Relaxed structures from a DFT study of interstitial O in amorphous In-Ga-Zn oxide (In:Ga:Zn = 1:2:1)

They can include metastable forms and reference structures, such as a clean host or a free molecule. Learned potentials proposed many of the starting structures, and made any amorphous part.

A periodic cell (Ga36In18O100Zn18, charge -2), relaxed in HSE06:
172
Lattice="12.9293 0 0 0 12.9293 0 0 0 12.9293" pbc="T T T"
Zn 4.987 2.221 0.053
Zn 0.152 8.418 0.117
O 6.242 11.307 0.169
In 5.604 5.395 0.418
Ga 2.45 10.607 0.521
Ga 4.741 12.402 0.456
In 9.457 5.842 0.658
Ga 7.93 11.984 0.703
O 0.923 4.02 0.764
O 4.585 7.284 0.778
In 5.377 9.333 0.771
O 0.658 0.567 1.038
O 11.456 9.126 0.961
O 3.646 4.677 1.083
Ga 12.036 1.522 1.249
O 10.328 0.961 1.396
O 9.238 7.843 1.37
O 5.081 0.934 1.527
In 2.758 6.642 1.589
O 1.247 7.932 1.6
O 4.054 10.92 1.58
O 1.409 10.793 2.117
O 6.04 4.874 2.428
O 7.509 2.295 2.488
O 9.126 4.962 2.523
O 7.831 12.43 2.526
Ga 0.811 12.465 2.528
Ga 0.88 3.638 2.618
Ga 10.573 8.757 2.553
O 6.14 8.89 2.611
Zn 7.88 8.205 2.679
Zn 9.111 1.242 2.823
O 12.379 2.473 2.789
Zn 0.664 9.185 2.912
Ga 7.582 4.045 2.984
Ga 6.159 1.076 3.069
O 9.085 9.754 3.075
O 2.469 2.9 3.244
In 4.155 4.269 3.214
Zn 3.581 11.474 3.381
O 11.042 7.144 3.504
O 12.208 12.747 3.471
O 0.438 5.075 3.627
O 3.3 6.157 3.589
O 11.827 9.563 3.816
O 2.127 12.876 3.772
O 4.924 2.445 3.851
Ga 8.328 11.18 3.855
Ga 9.682 5.974 3.957
Ga 3.301 1.416 4.12
O 4.704 12.92 4.085
O 8.345 7.161 4.275
Ga 5.635 9.37 4.298
Ga 11.838 1.54 4.436
O 3.868 9.85 4.408
O 10.005 1.719 4.496
O 0.956 8.107 4.564
O 6.708 10.8 4.693
O 7.02 1.028 4.847
O 7.611 4.11 4.832
Ga 11.993 7.881 4.948
In 11.626 11.328 4.931
In 1.623 6.077 5.04
O 9.586 11.891 4.97
Zn 12.016 4.631 5.076
Zn 4.663 6.585 5.161
O 10.139 4.89 5.334
O 12.686 2.886 5.447
O 5.984 7.912 5.361
O 4.782 4.677 5.512
In 6.032 2.956 5.559
In 2.389 9.195 5.65
O 0.867 10.761 5.685
Zn 1.276 12.704 5.692
In 5.898 12.411 5.827
In 8.825 0.76 5.939
O 2.508 1.455 5.924
Ga 7.736 7.542 5.927
O 12.29 0.4 5.957
O 12.59 6.314 5.981
O 3.077 7.192 6.217
O 2.041 4.42 6.281
Ga 8.646 4.362 6.395
O 10.902 8.275 6.385
Ga 1.258 2.818 6.462
O 4.984 1.633 6.945
O 8.021 6.062 7.009
O 8.065 9.019 6.989
O 4.319 11.881 7.022
O 7.626 12.339 6.995
Zn 3.658 4.893 7.112
O 11.424 11.222 7.066
O 7.418 2.879 7.165
Ga 3.489 0.547 7.438
Ga 11.386 0.116 7.577
O 9.907 1.219 7.719
O 2.395 9.383 7.696
In 10.046 9.709 7.661
O 1.715 12.55 7.699
In 0.597 10.619 7.831
In 12.099 7.109 7.878
O 9.497 4.24 8.092
O 4.918 8.576 8.062
Ga 3.177 7.621 8.218
Ga 6.124 2.193 8.332
O 0.964 2.509 8.256
Ga 6.711 8.835 8.322
Zn 4.249 10.404 8.291
O 1.153 6.818 8.474
O 3.971 5.937 8.605
O 11.922 9.109 8.63
Ga 8.759 5.995 8.761
Ga 7.648 11.92 8.769
Ga 9.7 2.656 8.988
O 9.396 11.128 9.02
O 12.344 0.078 9.098
O 6.544 0.624 9.129
Ga 1.197 0.807 9.056
O 6.466 10.496 9.105
O 10.52 6.564 9.219
O 3.174 1.075 9.27
O 7.754 7.663 9.267
O 5.136 3.355 9.353
Zn 0.147 3.616 9.625
Zn 5.402 5.251 9.723
O 11.336 2.62 9.818
O 0.874 10.479 9.861
O 3.68 10.921 10.05
O 7.601 5.24 10.086
Zn 3.43 2.857 10.198
O 2.864 8.021 10.229
O 8.439 2.471 10.446
In 1.385 6.301 10.435
Ga 12.356 9.502 10.399
O 12.513 5.154 10.628
Zn 3.813 12.684 10.619
Ga 11.921 1.101 10.723
O 2.07 4.202 10.659
O 7.865 11.988 10.732
Ga 2.411 9.812 10.774
O 0.845 1.17 10.867
Ga 11.163 6.596 11.04
Ga 9.689 11.479 10.953
In 7.036 0.956 11.082
Zn 6.616 10.525 11.12
O 12.643 7.814 11.167
O 10.445 0.211 11.315
O 5.252 6.359 11.31
In 7.44 7.243 11.251
O 10.894 10.1 11.266
Ga 7.789 4.07 11.528
O 9.597 7.606 11.662
O 5.134 0.555 11.762
Ga 3.863 7.491 11.823
O 6.574 8.892 12.035
O 3.176 2.495 12.276
O 6.146 3.56 12.258
O 2.395 6.285 12.317
O 1.219 9.915 12.274
O 3.681 9.328 12.38
Zn 1.876 1.007 12.515
In 9.66 1.842 12.539
O 11.801 2.324 12.501
Zn 12.252 4.235 12.485
O 9.243 3.856 12.619
Ga 2.415 4.215 12.581
O 2.977 12.278 12.611
Ga 9.981 9.119 12.74
O 7.549 5.85 12.778
O 11.314 5.867 12.787
O 9.04 10.768 12.794
O 7.921 0.764 12.921
